Relaxed structures: R-3m B6P(10-11) on Pm-3m BaSnO3(110)

2 cells of B6P(10-11) on 2 of BaSnO3(110), with [1-210] along [1-10]; the film is strained by −2.4% and −4.1% in the plane and +1.3% along its normal. The learned potential PET-MAD placed the film on the substrate, for up to three pairs of terminations. DFT then relaxed up to 6 Å on each side of the interface, with the rest of the substrate held and the rest of the film rigid, and the same atoms of each slab alone.

The interface (96 B, 14 Ba, 42 O, 16 P and 14 Sn atoms), relaxed in r2SCAN+rVV10:
182
Lattice="0 5.8312 0 -8.2465 0 0 0 0 53.76" pbc="T T F"
O -6.184 4.471 7.136
O -2.061 4.471 7.136
Ba -8.245 5.684 8.145
Ba -4.122 5.684 8.145
O -8.245 2.621 8.289
O -4.122 2.621 8.289
Sn -6.183 2.974 8.386
Sn -2.06 2.974 8.386
O -6.185 1.304 9.584
O -2.061 1.304 9.584
O -6.188 4.23 9.957
O -2.065 4.23 9.957
O -4.124 0.017 11.216
O -0.001 0.017 11.216
Sn -6.185 5.826 11.22
Sn -2.062 5.826 11.22
Ba -4.126 2.889 11.266
Ba -0.003 2.889 11.266
O -6.185 1.458 12.689
O -2.062 1.458 12.689
O -6.185 4.373 12.689
O -2.062 4.373 12.689
Ba -4.123 0 14.146
Ba 0 0 14.146
Sn -6.185 2.916 14.146
O -4.123 2.916 14.146
Sn -2.062 2.916 14.146
O 0 2.916 14.146
O -6.185 1.458 15.604
O -2.062 1.458 15.604
O -6.185 4.373 15.604
O -2.062 4.373 15.604
Sn -6.185 0 17.062
O -4.123 0 17.062
Sn -2.062 0 17.062
O 0 0 17.062
Ba -4.123 2.916 17.062
Ba 0 2.916 17.062
O -6.185 1.458 18.52
O -2.062 1.458 18.52
O -6.185 4.373 18.52
O -2.062 4.373 18.52
Ba -4.123 0 19.978
Ba 0 0 19.978
Sn -6.185 2.916 19.978
O -4.123 2.916 19.978
Sn -2.062 2.916 19.978
O 0 2.916 19.978
O -6.185 1.458 21.435
O -2.062 1.458 21.435
O -6.185 4.373 21.435
O -2.062 4.373 21.435
O -8.221 0.066 22.814
Sn -2.045 0.002 22.869
Ba -8.221 2.919 22.856
Ba -4.146 2.913 22.87
Sn -6.206 5.815 22.919
O -4.16 5.811 22.928
O -2.04 1.434 24.314
O -1.901 4.41 24.328
O -6.367 4.331 24.428
O -6.234 1.49 24.553
O -4.088 3.184 25.465
Ba -4.147 0.012 25.635
Ba -8.169 0.028 25.659
Sn -2.086 2.941 25.832
Sn -5.981 2.908 26.174
O -7.709 2.083 27.201
O -6.232 4.717 27.197
O -3.014 4.841 27.761
P -1.361 4.848 28.125
P -4.418 1.95 28.217
B -0.101 2.016 28.476
B -5.78 4.809 28.558
B -2.12 1.97 28.803
B -3.976 4.844 28.836
B -1.094 0.598 29.149
B -4.958 0.406 29.212
B -1.094 3.337 29.211
B -4.933 3.454 29.272
B -7.786 1.018 29.893
B -7.782 2.886 29.929
B -6.479 3.949 30.007
B -6.491 5.762 29.968
B -3.624 5.78 30.241
B -2.403 1.057 30.265
B -2.397 2.848 30.29
B -3.613 3.956 30.269
B -0.906 0.575 30.937
B -5.12 0.406 30.97
B -0.902 3.32 30.967
B -5.106 3.494 31.003
B -8.221 1.941 31.371
B -5.969 4.867 31.618
B -4.234 4.876 31.56
B -1.708 1.944 31.694
P -1.012 4.868 32.034
P -5.173 1.943 32.058
P -7.15 1.947 32.935
P -3.023 4.868 32.978
B -2.269 1.949 33.337
B -6.392 4.864 33.337
B -4.017 1.948 33.557
B -8.141 4.864 33.557
B -7.229 0.407 34.024
B -3.096 0.577 34.022
B -3.106 3.323 34.024
B -7.22 3.493 34.022
B -1.653 1.038 34.838
B -1.653 2.856 34.834
B -5.776 3.953 34.838
B -5.777 5.772 34.834
B -4.531 1.034 34.96
B -4.538 2.855 34.961
B -0.408 3.95 34.96
B -0.414 5.771 34.961
B -7.213 0.402 35.774
B -3.08 0.572 35.774
B -3.09 3.317 35.774
B -7.203 3.488 35.774
B -2.171 1.948 36.242
B -6.294 4.863 36.242
B -3.922 1.946 36.458
B -8.045 4.861 36.458
P -7.28 1.946 36.847
P -3.156 4.862 36.847
P -1.039 1.946 37.748
P -5.163 4.862 37.748
B -4.403 1.949 38.137
B -0.279 4.864 38.137
B -6.151 1.948 38.357
B -2.028 4.864 38.357
B -1.116 0.407 38.824
B -5.23 0.577 38.822
B -5.24 3.323 38.824
B -1.107 3.493 38.822
B -3.786 1.038 39.637
B -3.787 2.856 39.634
B -7.909 3.953 39.637
B -7.91 5.772 39.634
B -6.665 1.034 39.76
B -6.671 2.855 39.761
B -2.542 3.95 39.76
B -2.548 5.771 39.761
B -1.1 0.402 40.574
B -5.214 0.572 40.574
B -5.223 3.317 40.574
B -1.09 3.488 40.574
B -4.304 1.948 41.042
B -0.181 4.863 41.042
B -6.055 1.946 41.258
B -1.932 4.861 41.258
P -1.167 1.946 41.647
P -5.29 4.862 41.647
P -3.168 1.948 42.539
P -7.291 4.863 42.539
B -6.532 1.947 42.959
B -2.409 4.862 42.959
B -0.026 1.947 43.148
B -4.149 4.863 43.148
B -3.243 0.414 43.618
B -7.366 0.565 43.619
B -7.366 3.33 43.618
B -3.243 3.481 43.619
B -5.924 1.036 44.443
B -5.924 2.857 44.442
B -1.801 3.952 44.443
B -1.801 5.773 44.442
B -0.551 1.011 44.525
B -0.551 2.882 44.523
B -4.675 3.927 44.525
B -4.674 5.797 44.523
B -7.342 0.49 45.413
B -3.217 0.489 45.41
B -7.34 3.405 45.41
B -3.218 3.406 45.413
B -8.163 1.948 45.82
B -6.494 1.948 45.788
B -4.04 4.864 45.82
B -2.37 4.864 45.788
P -3.283 1.944 46.645
P -7.407 4.86 46.645

The strained slab of R-3m B6P(10-11) alone (96 B and 16 P atoms), relaxed in r2SCAN+rVV10:
112
Lattice="0 5.8312 0 -8.2465 0 0 0 0 32" pbc="T T F"
P -4.156 1.946 6.657
P -1.882 4.862 6.65
B -0.537 1.947 7.373
B -5.516 4.862 7.406
B -2.288 1.947 7.508
B -3.758 4.862 7.463
B -4.802 0.49 7.776
B -1.264 0.49 7.788
B -4.802 3.403 7.777
B -1.264 3.403 7.788
B -7.834 2.911 8.45
B -7.834 0.982 8.45
B -6.453 3.926 8.523
B -6.454 5.798 8.523
B -3.611 3.944 8.942
B -3.611 5.78 8.941
B -2.418 1.06 9.016
B -2.418 2.833 9.016
B -5.127 0.419 9.585
B -0.895 0.555 9.577
B -0.894 3.338 9.576
B -5.127 3.474 9.586
B -8.194 1.947 9.957
B -5.998 4.862 10.208
B -4.293 4.862 10.189
B -1.663 1.947 10.334
P -5.176 1.946 10.676
P -1.007 4.862 10.667
P -7.144 1.947 11.543
P -3.038 4.863 11.59
B -2.267 1.947 11.955
B -6.39 4.863 11.955
B -4.015 1.947 12.175
B -8.138 4.862 12.175
B -7.227 0.406 12.643
B -3.094 0.576 12.64
B -3.104 3.321 12.643
B -7.217 3.491 12.64
B -1.65 1.036 13.456
B -1.651 2.855 13.453
B -5.774 3.952 13.456
B -5.774 5.77 13.453
B -4.529 1.033 13.578
B -4.535 2.853 13.579
B -0.406 3.949 13.578
B -0.412 5.769 13.579
B -7.21 0.4 14.393
B -3.078 0.571 14.393
B -3.087 3.316 14.393
B -7.201 3.486 14.393
B -2.169 1.946 14.861
B -6.292 4.862 14.861
B -3.919 1.944 15.077
B -8.043 4.86 15.077
P -7.277 1.944 15.465
P -3.154 4.86 15.465
P -1.037 1.944 16.367
P -5.16 4.86 16.367
B -4.4 1.947 16.755
B -0.277 4.863 16.755
B -6.149 1.947 16.975
B -2.025 4.862 16.975
B -1.114 0.406 17.443
B -5.228 0.576 17.44
B -5.237 3.321 17.443
B -1.104 3.491 17.44
B -3.784 1.036 18.256
B -3.784 2.855 18.253
B -7.907 3.952 18.256
B -7.908 5.77 18.253
B -6.663 1.033 18.378
B -6.669 2.853 18.379
B -2.539 3.949 18.378
B -2.546 5.769 18.379
B -1.097 0.4 19.193
B -5.211 0.571 19.192
B -5.221 3.316 19.193
B -1.088 3.486 19.192
B -4.302 1.946 19.661
B -0.179 4.862 19.661
B -6.053 1.944 19.877
B -1.93 4.86 19.877
P -1.165 1.944 20.265
P -5.288 4.86 20.265
P -3.165 1.946 21.157
P -7.289 4.862 21.157
B -6.529 1.945 21.577
B -2.406 4.861 21.577
B -0.024 1.945 21.767
B -4.147 4.861 21.767
B -3.24 0.412 22.236
B -7.364 0.564 22.238
B -7.364 3.328 22.236
B -3.24 3.479 22.238
B -5.922 1.035 23.061
B -0.549 1.009 23.143
B -5.921 2.856 23.061
B -0.548 2.88 23.142
B -4.672 3.925 23.143
B -1.798 3.95 23.061
B -4.672 5.796 23.142
B -1.798 5.771 23.061
B -7.339 0.489 24.031
B -3.215 0.487 24.028
B -7.338 3.403 24.028
B -3.216 3.404 24.031
B -8.161 1.946 24.439
B -6.491 1.947 24.407
B -4.037 4.862 24.439
B -2.368 4.862 24.407
P -3.281 1.942 25.264
P -7.404 4.858 25.264
